Relaxed structures: Fm-3m HfN(100) on P-3m1 Ta2C(0001)

5 cells of HfN(100) on 6 of Ta2C(0001), with [011] along [11-20]; the film is strained by +1.0% and −2.8% in the plane and +0.5% along its normal. The learned potential PET-MAD placed the film on the substrate, for up to three pairs of terminations. DFT then relaxed up to 6 Å on each side of the interface, with the rest of the substrate held and the rest of the film rigid, and the same atoms of each slab alone.

The interface (18 C, 30 Hf, 30 N and 36 Ta atoms), relaxed in r2SCAN+rVV10:
114
Lattice="3.1026 0 0 0 16.1217 0 0 0 40.32" pbc="T T F"
Ta 1.552 0.9 6.841
Ta 0.001 3.587 6.841
Ta 1.552 6.274 6.841
Ta 0.001 8.961 6.841
Ta 1.552 11.648 6.841
Ta 0.001 14.335 6.841
C 0.005 0.004 8.108
C 1.556 2.691 8.108
C 0.005 5.378 8.108
C 1.556 8.065 8.108
C 0.005 10.752 8.108
C 1.556 13.439 8.108
Ta 0.005 1.795 9.354
Ta 1.556 4.482 9.354
Ta 0.005 7.169 9.354
Ta 1.556 9.856 9.354
Ta 0.005 12.543 9.354
Ta 1.556 15.23 9.354
Ta 1.551 0.896 11.769
Ta 0 3.583 11.769
Ta 1.551 6.269 11.769
Ta 0 8.957 11.769
Ta 1.551 11.643 11.769
Ta 0 14.33 11.769
C 0 0 13.021
C 1.551 2.687 13.021
C 0 5.374 13.021
C 1.551 8.061 13.021
C 0 10.748 13.021
C 1.551 13.435 13.021
Ta 0 1.791 14.274
Ta 1.551 4.478 14.274
Ta 0 7.165 14.274
Ta 1.551 9.852 14.274
Ta 0 12.539 14.274
Ta 1.551 15.226 14.274
Ta 3.08 8.919 16.64
Ta 1.546 11.644 16.643
Ta 1.561 6.225 16.731
Ta 0 14.333 16.736
Ta 1.552 0.881 16.799
Ta 0.004 3.555 16.801
C 3.1 10.723 17.819
C 1.516 8.051 17.876
C 1.54 13.398 17.936
C 0.04 5.386 18.011
C 0.026 16.092 18.045
C 1.527 2.685 18.073
Ta 1.539 9.851 19.039
Ta 3.08 12.443 19.131
Ta 3.062 7.242 19.164
Ta 3.028 1.777 19.336
Ta 1.632 4.55 19.309
Ta 1.628 15.13 19.284
Hf 0.606 9.812 21.76
Hf 0.76 0.17 21.941
Hf 0.74 3.345 21.935
Hf 0.849 6.553 21.88
Hf 0.848 13.071 21.882
N 2.358 1.755 22.059
N 2.284 4.924 22.057
N 2.341 8.14 22.081
N 2.333 11.475 22.103
N 2.288 14.7 22.063
N 0.771 0.142 24.212
N 0.769 3.36 24.211
N 0.768 6.584 24.206
N 0.774 9.808 24.206
N 0.768 13.038 24.213
Hf 2.34 1.753 24.328
Hf 2.303 4.973 24.314
Hf 2.332 8.198 24.273
Hf 2.329 11.42 24.276
Hf 2.306 14.649 24.312
Hf 0.769 0.136 26.519
Hf 0.768 3.362 26.521
Hf 0.771 6.592 26.524
Hf 0.767 9.809 26.536
Hf 0.771 13.029 26.527
N 2.318 1.75 26.591
N 2.322 4.979 26.583
N 2.319 8.203 26.567
N 2.319 11.419 26.571
N 2.323 14.64 26.583
N 0.768 0.137 28.811
Hf 2.319 1.749 28.811
N 0.768 3.361 28.811
Hf 2.319 4.973 28.811
N 0.768 6.586 28.811
Hf 2.319 8.198 28.811
N 0.768 9.81 28.811
Hf 2.319 11.422 28.811
N 0.768 13.034 28.811
Hf 2.319 14.646 28.811
Hf 0.769 0.135 31.067
N 2.322 1.748 31.085
Hf 0.769 3.359 31.067
N 2.322 4.973 31.085
Hf 0.769 6.584 31.067
N 2.322 8.197 31.085
Hf 0.769 9.808 31.067
N 2.322 11.421 31.085
Hf 0.769 13.033 31.067
N 2.322 14.646 31.085
Hf 2.324 1.748 33.232
Hf 2.324 4.973 33.232
Hf 2.324 8.197 33.232
Hf 2.324 11.421 33.232
Hf 2.324 14.646 33.232
N 0.774 0.136 33.441
N 0.774 3.36 33.441
N 0.774 6.585 33.441
N 0.774 9.809 33.441
N 0.774 13.033 33.441

The strained slab of Fm-3m HfN(100) alone (30 Hf and 30 N atoms), relaxed in r2SCAN+rVV10:
60
Lattice="3.1026 0 0 0 16.1217 0 0 0 25.6" pbc="T T F"
N 1.807 1.833 7.061
N 1.807 5.057 7.061
N 1.807 8.282 7.061
N 1.807 11.506 7.061
N 1.807 14.73 7.061
Hf 0.255 0.221 7.253
Hf 0.255 3.445 7.253
Hf 0.255 6.67 7.253
Hf 0.255 9.894 7.253
Hf 0.255 13.118 7.253
N 0.255 0.221 9.358
Hf 1.806 1.833 9.441
N 0.255 3.445 9.357
Hf 1.806 5.058 9.441
N 0.255 6.67 9.357
Hf 1.806 8.282 9.441
N 0.255 9.894 9.357
Hf 1.806 11.506 9.441
N 0.255 13.118 9.358
Hf 1.806 14.73 9.441
Hf 0.255 0.221 11.599
Hf 0.255 3.446 11.599
Hf 0.255 6.67 11.599
Hf 0.255 9.894 11.599
Hf 0.255 13.119 11.599
N 1.806 1.833 11.721
N 1.806 5.058 11.721
N 1.806 8.282 11.721
N 1.806 11.507 11.721
N 1.806 14.731 11.721
N 0.255 0.221 13.927
Hf 1.807 1.833 13.927
N 0.255 3.446 13.927
Hf 1.807 5.058 13.927
N 0.255 6.67 13.927
Hf 1.807 8.282 13.927
N 0.255 9.894 13.927
Hf 1.807 11.507 13.927
N 0.255 13.119 13.927
Hf 1.807 14.731 13.927
Hf 0.257 0.219 16.183
N 1.81 1.833 16.201
Hf 0.257 3.444 16.183
N 1.81 5.057 16.201
Hf 0.257 6.668 16.183
N 1.81 8.281 16.201
Hf 0.257 9.893 16.183
N 1.81 11.505 16.201
Hf 0.257 13.117 16.183
N 1.81 14.73 16.201
Hf 1.812 1.833 18.348
Hf 1.812 5.057 18.348
Hf 1.812 8.281 18.348
Hf 1.812 11.506 18.348
Hf 1.812 14.73 18.348
N 0.261 0.22 18.557
N 0.261 3.445 18.557
N 0.261 6.669 18.557
N 0.261 9.893 18.557
N 0.261 13.118 18.557
